Relaxed structures: I4/mmm In(110) on I41/amd Mo2N(001)

8 cells of In(110) on 5 of Mo2N(001), with [001] along [120]; the film is strained by +1.7% and +0.8% in the plane and −2.2% along its normal. The learned potential PET-MAD placed the film on the substrate, for up to three pairs of terminations. DFT then relaxed up to 6 Å on each side of the interface, with the rest of the substrate held and the rest of the film rigid, and the same atoms of each slab alone.

The interface (In40Mo60N30), relaxed in r2SCAN+rVV10:
130
Lattice="4.2552 8.5105 0 -8.5105 4.2552 0 0 0 35.84" pbc="T T F"
N -0.026 2.052 7.079
N -4.282 6.308 7.079
N -0.026 6.307 7.079
N -4.282 10.563 7.079
N -0.026 10.563 7.079
Mo -2.152 2.256 7.374
Mo -4.269 4.224 7.421
Mo -0.014 4.224 7.421
Mo -6.408 6.511 7.374
Mo -2.152 6.511 7.374
Mo 2.103 6.511 7.374
Mo -4.269 8.479 7.421
Mo -0.014 8.479 7.421
Mo -2.152 10.767 7.374
Mo -4.269 12.735 7.421
Mo -6.407 4.263 9.13
Mo -2.151 4.263 9.13
Mo 2.104 4.263 9.13
Mo -2.151 8.518 9.13
Mo 2.104 8.518 9.13
Mo -0.029 2.08 9.248
Mo -4.285 6.335 9.248
Mo -0.03 6.335 9.248
Mo -4.285 10.59 9.248
Mo -0.029 10.59 9.248
N -2.166 2.107 9.37
N -6.421 6.362 9.37
N -2.166 6.362 9.37
N 2.089 6.362 9.37
N -2.166 10.617 9.37
Mo -0.034 0.022 11.175
Mo -4.289 4.277 11.175
Mo -0.034 4.277 11.175
Mo -4.289 8.533 11.175
Mo -0.034 8.533 11.175
N -6.433 4.256 11.256
N -2.178 4.256 11.256
N 2.077 4.256 11.256
N -2.178 8.511 11.256
N 2.077 8.511 11.256
Mo -2.111 2.131 11.44
Mo -6.366 6.386 11.44
Mo -2.111 6.386 11.44
Mo 2.145 6.386 11.44
Mo -2.11 10.641 11.44
Mo -0.014 2.129 13.059
Mo -4.283 6.383 13.084
Mo -0.01 6.386 13.069
Mo -4.281 10.638 13.071
Mo -0.007 10.639 13.086
Mo -2.106 4.245 13.348
N -8.492 4.252 13.289
N -4.241 4.255 13.283
N 0.014 4.253 13.287
N -4.235 8.511 13.283
N 0.014 8.51 13.282
Mo 2.148 8.506 13.347
Mo -6.366 4.261 13.35
Mo -6.364 8.513 13.35
Mo -2.106 8.508 13.356
N 0.014 2.128 15.121
N 0.009 6.379 15.136
N -4.239 10.642 15.143
N -4.238 2.125 15.166
Mo -2.097 2.117 15.221
Mo -6.398 6.398 15.203
N -4.244 6.383 15.158
Mo 2.13 6.385 15.203
Mo -2.116 6.384 15.277
Mo -2.128 10.648 15.289
Mo -8.476 4.26 15.408
Mo -4.203 4.257 15.397
Mo 0.05 4.255 15.406
Mo -4.221 8.51 15.396
Mo 0.053 8.507 15.398
N -2.118 2.137 17.245
Mo 0.03 2.135 17.203
Mo -2.117 4.245 17.17
Mo -6.329 4.275 17.17
N -6.324 6.384 17.218
Mo -4.168 6.39 17.218
Mo -0.006 6.368 17.205
N 2.17 6.385 17.224
Mo -6.326 8.522 17.186
Mo -2.08 8.515 17.154
Mo 2.151 8.505 17.211
Mo -0.016 10.631 17.221
Mo -4.164 10.651 17.212
N -2.084 6.388 17.344
N -2.085 10.64 17.363
In -8.315 4.204 19.292
In -4.232 4.236 19.317
In -0.095 4.302 19.328
In -0.2 8.441 19.332
In -4.024 8.571 19.3
In 2.232 6.409 19.846
In -6.351 6.54 19.798
In -2.12 1.853 19.852
In -2.224 6.331 20.727
In -0.582 10.641 21.591
In 1.883 4.322 22.124
In -3.396 9.333 22.081
In -1.306 3.48 22.197
In -5.179 5.243 22.192
In 0.722 7.667 22.188
In 4.131 8.514 22.21
In -2.258 1.13 24.279
In 0.934 2.194 24.279
In -6.513 3.258 24.279
In -3.322 4.322 24.279
In -0.13 5.385 24.279
In 3.061 6.449 24.279
In -4.386 7.513 24.279
In -1.194 8.577 24.279
In -1.193 3.25 26.562
In 1.998 4.314 26.562
In -5.448 5.378 26.562
In -2.257 6.442 26.562
In 0.935 7.506 26.562
In 4.126 8.569 26.562
In -3.321 9.633 26.562
In -0.129 10.697 26.562
In -2.257 1.129 28.869
In 0.935 2.192 28.869
In -6.512 3.256 28.869
In -3.321 4.32 28.869
In -0.129 5.384 28.869
In 3.062 6.448 28.869
In -4.384 7.511 28.869
In -1.193 8.575 28.869

The strained slab of I4/mmm In(110) alone (In40), relaxed in r2SCAN+rVV10:
40
Lattice="4.2552 8.5105 0 -8.5105 4.2552 0 0 0 22.4" pbc="T T F"
In -2.282 1.153 6.621
In 0.909 2.217 6.621
In -6.537 3.281 6.621
In -3.346 4.345 6.621
In -0.155 5.409 6.621
In 3.037 6.472 6.621
In -4.41 7.536 6.621
In -1.218 8.6 6.621
In -0.155 0.084 8.962
In -4.41 2.212 8.962
In -1.218 3.276 8.962
In 1.973 4.34 8.962
In -5.474 5.403 8.962
In -2.282 6.467 8.962
In 0.909 7.531 8.962
In -3.346 9.659 8.962
In -2.282 1.151 11.2
In 0.91 2.214 11.2
In -6.537 3.278 11.2
In -3.345 4.342 11.2
In -0.154 5.406 11.2
In 3.037 6.47 11.2
In -4.409 7.533 11.2
In -1.218 8.597 11.2
In -0.153 0.079 13.483
In -4.408 2.207 13.483
In -1.217 3.271 13.483
In 1.975 4.335 13.483
In -5.472 5.398 13.483
In -2.281 6.462 13.483
In 0.911 7.526 13.483
In -3.345 9.654 13.483
In -2.281 1.149 15.79
In 0.911 2.213 15.79
In -6.536 3.277 15.79
In -3.344 4.34 15.79
In -0.153 5.404 15.79
In 3.039 6.468 15.79
In -4.408 7.532 15.79
In -1.217 8.596 15.79
